Relaxed structures: Mo2Ga2C

The amount of V in Mo2Ga2C was varied, by putting it in place of one Mo atom in cells of 40 and 10 atoms. In each cell the atoms and the lattice relaxed.

Mo2Ga2C (P63/mmc), relaxed in LDA (GPAW):
{"group": "P6_3/mmc", "cell": {"a": 2.995, "c": 17.837}, "sites": [["C", "2a", 0, 0, 0], ["Ga", "4f", "1/3", "2/3", 0.6816], ["Mo", "4f", "1/3", "2/3", 0.0654]]}

Mo2Ga2C (P63/mmc), relaxed in r2SCAN+D3(BJ) (our DFT code):
{"group": "P6_3/mmc", "cell": {"a": 3.03, "c": 17.921}, "sites": [["C", "2a", 0, 0, 0], ["Ga", "4f", "1/3", "2/3", 0.6819], ["Mo", "4f", "1/3", "2/3", 0.0656]]}

Mo2Ga2C (P63/mmc), relaxed in HSEsol (our DFT code):
{"group": "P6_3/mmc", "cell": {"a": 3.016, "c": 17.83}, "sites": [["C", "2a", 0, 0, 0], ["Ga", "4f", "1/3", "2/3", 0.6814], ["Mo", "4f", "1/3", "2/3", 0.0646]]}

V substituting for Mo in Mo2Ga2C (P63/mmc), 6.25% V, relaxed in r2SCAN (our DFT code):
{"group": "P3m1", "cell": {"a": 6.072, "c": 17.981}, "sites": [["C", "1b", "1/3", "2/3", 0.0004], ["C", "1b", "1/3", "2/3", 0.4999], ["C", "3d", 0.3258, 0.1629, 0.0017], ["C", "3d", 0.3332, 0.1666, 0.4998], ["Ga", "1a", 0, 0, 0.6821], ["Ga", "1a", 0, 0, 0.8184], ["Ga", "1c", "2/3", "1/3", 0.1819], ["Ga", "1c", "2/3", "1/3", 0.3178], ["Ga", "3d", 0.1624, 0.3249, 0.1805], ["Ga", "3d", 0.1671, 0.3341, 0.3173], ["Ga", "3d", 0.5001, 0.0001, 0.6821], ["Ga", "3d", 0.5008, 0.0016, 0.8187], ["Mo", "1a", 0, 0, 0.4338], ["Mo", "1c", "2/3", "1/3", 0.5657], ["Mo", "1c", "2/3", "1/3", 0.937], ["Mo", "3d", 0.0001, 0.5, 0.434], ["Mo", "3d", 0.166, 0.3319, 0.9351], ["Mo", "3d", 0.1666, 0.3332, 0.5657], ["Mo", "3d", 0.5004, 0.0009, 0.0654], ["V", "1a", 0, 0, 0.0622]]}

V substituting for Mo in Mo2Ga2C (P63/mmc), 6.25% V, relaxed in PBEsol (our DFT code):
{"group": "P3m1", "cell": {"a": 6.015, "c": 17.992}, "sites": [["C", "1b", "1/3", "2/3", 0.0004], ["C", "1b", "1/3", "2/3", 0.4999], ["C", "3d", 0.3265, 0.1632, 0.0016], ["C", "3d", 0.3332, 0.1666, 0.4998], ["Ga", "1a", 0, 0, 0.6822], ["Ga", "1a", 0, 0, 0.8184], ["Ga", "1c", "2/3", "1/3", 0.1819], ["Ga", "1c", "2/3", "1/3", 0.3177], ["Ga", "3d", 0.1628, 0.3255, 0.1805], ["Ga", "3d", 0.1671, 0.3341, 0.3172], ["Ga", "3d", 0.5, 0.0001, 0.6822], ["Ga", "3d", 0.5006, 0.0013, 0.8187], ["Mo", "1a", 0, 0, 0.4338], ["Mo", "1c", "2/3", "1/3", 0.5658], ["Mo", "1c", "2/3", "1/3", 0.937], ["Mo", "3d", 0.1661, 0.3321, 0.9352], ["Mo", "3d", 0.1667, 0.3333, 0.5658], ["Mo", "3d", 0.5, 0, 0.434], ["Mo", "3d", 0.5005, 0.0009, 0.0654], ["V", "1a", 0, 0, 0.0621]]}

V substituting for Mo in Mo2Ga2C (P63/mmc), 6.25% V, relaxed in HSE06 (our DFT code):
{"group": "P3m1", "cell": {"a": 6.056, "c": 17.941}, "sites": [["C", "1b", "1/3", "2/3", 0.0007], ["C", "1b", "1/3", "2/3", 0.4999], ["C", "3d", 0.324, 0.162, 0.0017], ["C", "3d", 0.3332, 0.1666, 0.4998], ["Ga", "1a", 0, 0, 0.6813], ["Ga", "1a", 0, 0, 0.8188], ["Ga", "1c", "2/3", "1/3", 0.1815], ["Ga", "1c", "2/3", "1/3", 0.3185], ["Ga", "3d", 0.163, 0.3259, 0.18], ["Ga", "3d", 0.167, 0.334, 0.3179], ["Ga", "3d", 0.5, 0.0001, 0.6813], ["Ga", "3d", 0.501, 0.0019, 0.8191], ["Mo", "1a", 0, 0, 0.4352], ["Mo", "1c", "2/3", "1/3", 0.5643], ["Mo", "1c", "2/3", "1/3", 0.938], ["Mo", "3d", 0, 0.5, 0.4354], ["Mo", "3d", 0.1658, 0.3316, 0.9359], ["Mo", "3d", 0.1667, 0.3333, 0.5643], ["Mo", "3d", 0.5003, 0.0007, 0.0644], ["V", "1a", 0, 0, 0.0617]]}

V substituting for Mo in Mo2Ga2C (P63/mmc), 6.25% V, relaxed in HSEsol (our DFT code):
{"group": "P3m1", "cell": {"a": 6.004, "c": 17.854}, "sites": [["C", "1b", "1/3", "2/3", 0.0006], ["C", "1b", "1/3", "2/3", 0.4999], ["C", "3d", 0.3241, 0.1621, 0.0018], ["C", "3d", 0.3332, 0.1666, 0.4998], ["Ga", "1a", 0, 0, 0.6817], ["Ga", "1a", 0, 0, 0.8186], ["Ga", "1c", "2/3", "1/3", 0.1817], ["Ga", "1c", "2/3", "1/3", 0.3182], ["Ga", "3d", 0.1628, 0.3256, 0.1802], ["Ga", "3d", 0.167, 0.334, 0.3175], ["Ga", "3d", 0.5, 0.0001, 0.6817], ["Ga", "3d", 0.501, 0.002, 0.8189], ["Mo", "1a", 0, 0, 0.4345], ["Mo", "1c", "2/3", "1/3", 0.565], ["Mo", "1c", "2/3", "1/3", 0.9377], ["Mo", "3d", 0, 0.5, 0.4347], ["Mo", "3d", 0.1658, 0.3316, 0.9356], ["Mo", "3d", 0.1666, 0.3333, 0.565], ["Mo", "3d", 0.5003, 0.0007, 0.0649], ["V", "1a", 0, 0, 0.0619]]}

V substituting for Mo in Mo2Ga2C (P63/mmc), 25% V, relaxed in r2SCAN (our DFT code):
10
Lattice="3.0047 0 0 -1.5024 2.6022 0 0 0 17.9852" pbc="T T T"
C 0 0 0.101
V 0 1.735 1.146
Ga 1.502 0.867 3.203
Ga 1.502 0.867 5.665
Mo 0 1.735 7.775
C 0 0 8.977
Mo 1.502 0.867 10.182
Ga 0 1.735 12.281
Ga 0 1.735 14.739
Mo 1.502 0.867 16.864

V substituting for Mo in Mo2Ga2C (P63/mmc), 25% V, relaxed in PBEsol (our DFT code):
10
Lattice="2.9806 0 0 -1.4903 2.5812 0 0 0 17.9714" pbc="T T T"
C 0 0 0.098
V 0 1.721 1.144
Ga 1.49 0.86 3.195
Ga 1.49 0.86 5.656
Mo 0 1.721 7.77
C 0 0 8.97
Mo 1.49 0.86 10.173
Ga 0 1.721 12.275
Ga 0 1.721 14.732
Mo 1.49 0.86 16.858

V substituting for Mo in Mo2Ga2C (P63/mmc), 25% V, relaxed in LDA (GPAW):
10
Lattice="2.961 0 0 -1.4805 2.5643 0 0 0 17.8072" pbc="T T T"
C 0 0 0.097
V 0 1.71 1.134
Ga 1.481 0.855 3.159
Ga 1.481 0.855 5.605
Mo 0 1.71 7.698
C 0 0 8.888
Mo 1.481 0.855 10.081
Ga 0 1.71 12.162
Ga 0 1.71 14.603
Mo 1.481 0.855 16.706

V substituting for Mo in Mo2Ga2C (P63/mmc), 25% V, relaxed in r2SCAN+D3(BJ) (our DFT code):
10
Lattice="2.9826 0 0 -1.4913 2.583 0 0 0 17.9636" pbc="T T T"
C 0 0 0.105
V 0 1.722 1.153
Ga 1.491 0.861 3.2
Ga 1.491 0.861 5.646
Mo 0 1.722 7.75
C 0 0 8.965
Mo 1.491 0.861 10.183
Ga 0 1.722 12.276
Ga 0 1.722 14.72
Mo 1.491 0.861 16.839

V substituting for Mo in Mo2Ga2C (P63/mmc), 25% V, relaxed in HSE06 (our DFT code):
10
Lattice="2.9919 0 0 -1.4959 2.5911 0 0 0 17.9662" pbc="T T T"
C 0 0 0.104
V 0 1.727 1.13
Ga 1.496 0.864 3.192
Ga 1.496 0.864 5.669
Mo 0 1.727 7.78
C 0 0 8.967
Mo 1.496 0.864 10.156
Ga 0 1.727 12.255
Ga 0 1.727 14.731
Mo 1.496 0.864 16.864

V substituting for Mo in Mo2Ga2C (P63/mmc), 25% V, relaxed in HSEsol (our DFT code):
10
Lattice="2.9693 0 0 -1.4847 2.5715 0 0 0 17.8541" pbc="T T T"
C 0 0 0.107
V 0 1.714 1.129
Ga 1.485 0.857 3.172
Ga 1.485 0.857 5.627
Mo 0 1.714 7.724
C 0 0 8.91
Mo 1.485 0.857 10.098
Ga 0 1.714 12.183
Ga 0 1.714 14.638
Mo 1.485 0.857 16.756
